Relaxed structures: Nb6IrSn

In Nb6IrSn, every Ir atom was replaced by Al, Ru or Pt. Each began in the structure of Nb6IrSn, and the atoms and the lattice relaxed within its symmetry.

Nb6IrSn (Pm-3), relaxed in r2SCAN+SOC (our DFT code):
{"group": "Pm-3", "cell": {"a": 5.222}, "sites": [["Ir", "1a", 0, 0, 0], ["Nb", "6f", 0, 0.5, 0.2422], ["Sn", "1b", 0.5, 0.5, 0.5]]}

Nb6IrSn (Pm-3), relaxed in OFR2 (VASP):
{"group": "Pm-3", "cell": {"a": 5.19}, "sites": [["Ir", "1a", 0, 0, 0], ["Nb", "6f", 0, 0.5, 0.2427], ["Sn", "1b", 0.5, 0.5, 0.5]]}

Nb6IrSn (Pm-3), relaxed in HSEsol (our DFT code):
{"group": "Pm-3", "cell": {"a": 5.164}, "sites": [["Ir", "1a", 0, 0, 0], ["Nb", "6f", 0, 0.5, 0.2425], ["Sn", "1b", 0.5, 0.5, 0.5]]}

Nb6IrSn (Pm-3), relaxed in HSE06 (our DFT code):
{"group": "Pm-3", "cell": {"a": 5.199}, "sites": [["Ir", "1a", 0, 0, 0], ["Nb", "6f", 0, 0.5, 0.2427], ["Sn", "1b", 0.5, 0.5, 0.5]]}

Nb6IrSn (Pm-3), relaxed in optB88-vdW (SIESTA):
{"group": "Pm-3", "cell": {"a": 5.243}, "sites": [["Ir", "1a", 0, 0, 0], ["Nb", "6f", 0, 0.5, 0.2424], ["Sn", "1b", 0.5, 0.5, 0.5]]}

Nb6AlSn (Pm-3), relaxed in r2SCAN+SOC (our DFT code):
{"group": "Pm-3", "cell": {"a": 5.243}, "sites": [["Al", "1a", 0, 0, 0], ["Nb", "6f", 0, 0.5, 0.241], ["Sn", "1b", 0.5, 0.5, 0.5]]}

Nb6AlSn (Pm-3), relaxed in HSEsol (our DFT code):
{"group": "Pm-3", "cell": {"a": 5.185}, "sites": [["Al", "1a", 0, 0, 0], ["Nb", "6f", 0, 0.5, 0.2396], ["Sn", "1b", 0.5, 0.5, 0.5]]}

Nb6RuSn (Pm-3), relaxed in PBEsol (our DFT code):
{"group": "Pm-3", "cell": {"a": 5.178}, "sites": [["Nb", "6f", 0, 0.5, 0.2413], ["Ru", "1a", 0, 0, 0], ["Sn", "1b", 0.5, 0.5, 0.5]]}

Nb6RuSn (Pm-3), relaxed in LDA (VASP):
{"group": "Pm-3", "cell": {"a": 5.145}, "sites": [["Nb", "6f", 0, 0.5, 0.2412], ["Ru", "1a", 0, 0, 0], ["Sn", "1b", 0.5, 0.5, 0.5]]}

Nb6RuSn (Pm-3), relaxed in r2SCAN+SOC (our DFT code):
{"group": "Pm-3", "cell": {"a": 5.22}, "sites": [["Nb", "6f", 0, 0.5, 0.2413], ["Ru", "1a", 0, 0, 0], ["Sn", "1b", 0.5, 0.5, 0.5]]}

Nb6RuSn (Pm-3), relaxed in OFR2 (VASP):
{"group": "Pm-3", "cell": {"a": 5.188}, "sites": [["Nb", "6f", 0, 0.5, 0.2416], ["Ru", "1a", 0, 0, 0], ["Sn", "1b", 0.5, 0.5, 0.5]]}

Nb6RuSn (Pm-3), relaxed in HSEsol (our DFT code):
{"group": "Pm-3", "cell": {"a": 5.16}, "sites": [["Nb", "6f", 0, 0.5, 0.2416], ["Ru", "1a", 0, 0, 0], ["Sn", "1b", 0.5, 0.5, 0.5]]}

Nb6RuSn (Pm-3), relaxed in HSE06 (our DFT code):
{"group": "Pm-3", "cell": {"a": 5.195}, "sites": [["Nb", "6f", 0, 0.5, 0.242], ["Ru", "1a", 0, 0, 0], ["Sn", "1b", 0.5, 0.5, 0.5]]}

Nb6RuSn (Pm-3), relaxed in optB88-vdW (SIESTA):
{"group": "Pm-3", "cell": {"a": 5.241}, "sites": [["Nb", "6f", 0, 0.5, 0.2415], ["Ru", "1a", 0, 0, 0], ["Sn", "1b", 0.5, 0.5, 0.5]]}

Nb6PtSn (Pm-3), relaxed in PBEsol (our DFT code):
{"group": "Pm-3", "cell": {"a": 5.193}, "sites": [["Nb", "6f", 0, 0.5, 0.2428], ["Pt", "1a", 0, 0, 0], ["Sn", "1b", 0.5, 0.5, 0.5]]}

Nb6PtSn (Pm-3), relaxed in LDA (VASP):
{"group": "Pm-3", "cell": {"a": 5.16}, "sites": [["Nb", "6f", 0, 0.5, 0.2427], ["Pt", "1a", 0, 0, 0], ["Sn", "1b", 0.5, 0.5, 0.5]]}

Nb6PtSn (Pm-3), relaxed in r2SCAN+SOC (our DFT code):
{"group": "Pm-3", "cell": {"a": 5.234}, "sites": [["Nb", "6f", 0, 0.5, 0.2427], ["Pt", "1a", 0, 0, 0], ["Sn", "1b", 0.5, 0.5, 0.5]]}

Nb6PtSn (Pm-3), relaxed in OFR2 (VASP):
{"group": "Pm-3", "cell": {"a": 5.202}, "sites": [["Nb", "6f", 0, 0.5, 0.2429], ["Pt", "1a", 0, 0, 0], ["Sn", "1b", 0.5, 0.5, 0.5]]}

Nb6PtSn (Pm-3), relaxed in HSEsol (our DFT code):
{"group": "Pm-3", "cell": {"a": 5.175}, "sites": [["Nb", "6f", 0, 0.5, 0.242], ["Pt", "1a", 0, 0, 0], ["Sn", "1b", 0.5, 0.5, 0.5]]}

Nb6PtSn (Pm-3), relaxed in HSE06 (our DFT code):
{"group": "Pm-3", "cell": {"a": 5.211}, "sites": [["Nb", "6f", 0, 0.5, 0.2425], ["Pt", "1a", 0, 0, 0], ["Sn", "1b", 0.5, 0.5, 0.5]]}
